Relaxed crystal structures

Ba5Ga2Se8 (Cmce), relaxed in r2SCAN+rVV10:
{"group": "Cmce", "cell": {"a": 23.483, "b": 12.483, "c": 12.229}, "sites": [["Ba", "8e", 0.25, 0.2454, 0.25], ["Ba", "16g", 0.0968, 0.1575, 0.5049], ["Ba", "16g", 0.1, 0.0032, 0.8444], ["Ga", "8d", 0.2499, 0, 0], ["Ga", "8f", 0, 0.1863, 0.2299], ["Se", "8f", 0, 0.0229, 0.3481], ["Se", "8f", 0, 0.1465, 0.0308], ["Se", "16g", 0.0928, 0.2448, 0.7575], ["Se", "16g", 0.1866, 0.0007, 0.6522], ["Se", "16g", 0.1873, 0.1517, 0.0016]]}

CsGaSe2 (C2/c), relaxed in r2SCAN+rVV10:
{"group": "C2/c", "cell": {"a": 7.567, "b": 12.49, "c": 6.168, "beta": 114.07}, "sites": [["Cs", "4e", 0, 0.36, 0.25], ["Ga", "4e", 0, 0.9971, 0.25], ["Se", "8f", 0.1871, 0.107, 0.0985]]}

CsGaSe3 (P21/c), relaxed in r2SCAN+rVV10:
{"group": "P2_1/c", "cell": {"a": 7.63, "b": 12.941, "c": 6.677, "beta": 105.89}, "sites": [["Cs", "4e", 0.7427, 0.0805, 0.708], ["Ga", "4e", 0.179, 0.2268, 0.6413], ["Se", "4e", -0.0023, 0.17, 0.3094], ["Se", "4e", 0.4494, 0.3243, 0.637], ["Se", "4e", 0.2884, 0.4252, 0.3474]]}

KGaSe2 (C2/c), relaxed in r2SCAN+rVV10:
{"group": "C2/c", "cell": {"a": 8.264, "b": 10.545, "c": 6.271, "beta": 121.65}, "sites": [["K", "4e", 0, 0.3743, 0.25], ["Ga", "4e", 0, 0.9928, 0.25], ["Se", "8f", 0.1907, 0.1199, 0.1414]]}

KGaSe2 (I4/mcm), relaxed in r2SCAN+rVV10:
{"group": "I4/mcm", "cell": {"a": 7.949, "c": 6.472}, "sites": [["K", "4a", 0, 0, 0.25], ["Ga", "4b", 0, 0.5, 0.25], ["Se", "8h", 0.1619, 0.6619, 0]]}

K2Ga6Se7 (P-6), relaxed in r2SCAN+rVV10:
{"group": "P-6", "cell": {"a": 10.127, "c": 9.578}, "sites": [["K", "1a", 0, 0, 0], ["K", "3k", 0.7895, 0.7394, 0.5], ["Ga", "6l", 0.2795, 0.8493, 0.1279], ["Ga", "6l", 0.7121, 0.1332, 0.1267], ["Se", "6l", 0.1942, 0.2443, 0.2467], ["Se", "6l", 0.623, 0.5259, 0.2347], ["Se", "2h", "1/3", "2/3", 0.2489]]}

K2Ga3Se4 (P-6m2), relaxed in r2SCAN+rVV10:
{"group": "P-6m2", "cell": {"a": 7.841, "c": 9.229}, "sites": [["K", "1a", 0, 0, 0], ["K", "3k", 0.8337, 0.1663, 0.5], ["Ga", "6n", 0.489, 0.511, 0.1332], ["Se", "6n", 0.1667, 0.8333, 0.2466], ["Se", "2i", "2/3", "1/3", 0.2328]]}

Rb2Ga12Se13 (P-6), relaxed in r2SCAN+rVV10:
{"group": "P-6", "cell": {"a": 13.68, "c": 9.91}, "sites": [["Rb", "1a", 0, 0, 0], ["Rb", "3k", 0.8517, 0.7922, 0.5], ["Ga", "6l", 0.2251, 0.9157, 0.1233], ["Ga", "6l", 0.7622, 0.0666, 0.1235], ["Ga", "6l", 0.5439, 0.1562, 0.1222], ["Ga", "6l", 0.4619, 0.8455, 0.1233], ["Se", "6l", 0.1335, 0.1878, 0.2455], ["Se", "6l", 0.7448, 0.6404, 0.2212], ["Se", "6l", 0.439, 0.4135, 0.241], ["Se", "6l", 0.2052, 0.4898, 0.2392], ["Se", "2i", "2/3", "1/3", 0.2439]]}

Cs2Ga18Se19 (P-6), relaxed in r2SCAN+rVV10:
{"group": "P-6", "cell": {"a": 16.493, "c": 10.342}, "sites": [["Cs", "1a", 0, 0, 0], ["Cs", "3k", 0.8517, 0.8307, 0.5], ["Ga", "6l", 0.151, 0.8872, 0.1186], ["Ga", "6l", 0.835, 0.0969, 0.1186], ["Ga", "6l", 0.4266, 0.0539, 0.1168], ["Ga", "6l", 0.5772, 0.9466, 0.1184], ["Ga", "6l", 0.3178, 0.7893, 0.1176], ["Ga", "6l", 0.6825, 0.2112, 0.1178], ["Se", "6l", 0.1325, 0.1515, 0.2436], ["Se", "6l", 0.7541, 0.7186, 0.2096], ["Se", "6l", 0.3902, 0.3016, 0.2282], ["Se", "6l", 0.2297, 0.4079, 0.2283], ["Se", "6l", 0.4383, 0.9297, 0.2313], ["Se", "6l", 0.5438, 0.1944, 0.2316], ["Se", "2h", "1/3", "2/3", 0.2307]]}

Rb2Ga12Se13 (P1), relaxed in r2SCAN+rVV10:
{"group": "P1", "cell": {"a": 13.686, "b": 13.683, "c": 10.206, "alpha": 80.48, "beta": 86.97, "gamma": 120}, "sites": [["Rb", "1a", 0, 0, 0], ["Rb", "1a", 0.9134, 0.8787, 0.4921], ["Rb", "1a", 0.2749, 0.1443, 0.5017], ["Rb", "1a", -0.0031, 0.2389, 0.5006], ["Ga", "1a", 0.2062, 0.8884, 0.1208], ["Ga", "1a", 0.2399, 0.9355, 0.8752], ["Ga", "1a", 0.0635, 0.2805, 0.1177], ["Ga", "1a", 0.0983, 0.3282, 0.8718], ["Ga", "1a", 0.6729, 0.7458, 0.1221], ["Ga", "1a", 0.7045, 0.7931, 0.8758], ["Ga", "1a", 0.7411, 0.0383, 0.1213], ["Ga", "1a", 0.7754, 0.0863, 0.8754], ["Ga", "1a", 0.911, 0.6678, 0.1239], ["Ga", "1a", 0.9454, 0.7138, 0.8771], ["Ga", "1a", 0.2853, 0.2099, 0.1183], ["Ga", "1a", 0.3179, 0.2574, 0.8722], ["Ga", "1a", 0.5226, 0.1292, 0.1217], ["Ga", "1a", 0.5579, 0.1762, 0.878], ["Ga", "1a", 0.8264, 0.3588, 0.1224], ["Ga", "1a", 0.858, 0.4072, 0.8784], ["Ga", "1a", 0.6032, 0.437, 0.1213], ["Ga", "1a", 0.6295, 0.4782, 0.8775], ["Ga", "1a", 0.4434, 0.8193, 0.1192], ["Ga", "1a", 0.4765, 0.8658, 0.8729], ["Ga", "1a", 0.135, 0.5941, 0.1168], ["Ga", "1a", 0.1685, 0.6383, 0.8715], ["Ga", "1a", 0.3692, 0.5177, 0.114], ["Ga", "1a", 0.3998, 0.5611, 0.8695], ["Se", "1a", 0.1007, 0.1411, 0.2493], ["Se", "1a", 0.1652, 0.232, 0.7481], ["Se", "1a", 0.7744, 0.8954, 0.24], ["Se", "1a", 0.8431, 0.9884, 0.7556], ["Se", "1a", 0.0207, 0.8154, 0.2406], ["Se", "1a", 0.0835, 0.9087, 0.7564], ["Se", "1a", 0.7135, 0.5959, 0.2316], ["Se", "1a", 0.7731, 0.6801, 0.7739], ["Se", "1a", 0.3246, 0.0577, 0.2218], ["Se", "1a", 0.3875, 0.1433, 0.7776], ["Se", "1a", 0.8633, 0.2061, 0.2221], ["Se", "1a", 0.9224, 0.2937, 0.778], ["Se", "1a", 0.4081, 0.3691, 0.2277], ["Se", "1a", 0.4704, 0.4553, 0.7596], ["Se", "1a", 0.5502, 0.9761, 0.2383], ["Se", "1a", 0.6164, 0.069, 0.7572], ["Se", "1a", 0.9404, 0.5113, 0.2387], ["Se", "1a", 0.003, 0.6029, 0.7573], ["Se", "1a", 0.1734, 0.445, 0.2249], ["Se", "1a", 0.2341, 0.5314, 0.7589], ["Se", "1a", 0.4761, 0.6674, 0.2355], ["Se", "1a", 0.5421, 0.7598, 0.7556], ["Se", "1a", 0.2508, 0.746, 0.2358], ["Se", "1a", 0.3151, 0.8381, 0.7564], ["Se", "1a", 0.6321, 0.2838, 0.2419], ["Se", "1a", 0.6975, 0.3761, 0.7569]]}

Rb2Ga12Se13 (Amm2), relaxed in r2SCAN+rVV10:
{"group": "Amm2", "cell": {"a": 3.831, "b": 16.933, "c": 43.897}, "sites": [["Rb", "2b", 0.5, 0, 0.983], ["Rb", "2a", 0, 0, 0.9201], ["Rb", "4e", 0.5, 0.2135, 0.9328], ["Ga", "4d", 0, 0.0779, 0.0344], ["Ga", "4e", 0.5, 0.072, 0.1099], ["Ga", "4d", 0, 0.0721, 0.1832], ["Ga", "4e", 0.5, 0.0721, 0.2566], ["Ga", "4d", 0, 0.0727, 0.3301], ["Ga", "4e", 0.5, 0.0703, 0.4013], ["Ga", "4d", 0, 0.0715, 0.4823], ["Ga", "4e", 0.5, 0.0725, 0.5532], ["Ga", "4d", 0, 0.0721, 0.6266], ["Ga", "4e", 0.5, 0.0722, 0.7], ["Ga", "4d", 0, 0.0719, 0.7734], ["Ga", "4e", 0.5, 0.0739, 0.8479], ["Se", "4d", 0, 0.148, -0.0136], ["Se", "4e", 0.5, 0.14, 0.0612], ["Se", "4d", 0, 0.1404, 0.1345], ["Se", "4e", 0.5, 0.1405, 0.2078], ["Se", "4d", 0, 0.1403, 0.2812], ["Se", "4e", 0.5, 0.1437, 0.3541], ["Se", "4d", 0, 0.1263, 0.4294], ["Se", "4e", 0.5, 0.144, 0.5035], ["Se", "4d", 0, 0.1405, 0.5769], ["Se", "4e", 0.5, 0.1404, 0.6504], ["Se", "4d", 0, 0.1405, 0.7239], ["Se", "4e", 0.5, 0.1388, 0.7976], ["Se", "4d", 0, 0.1423, 0.8714]]}
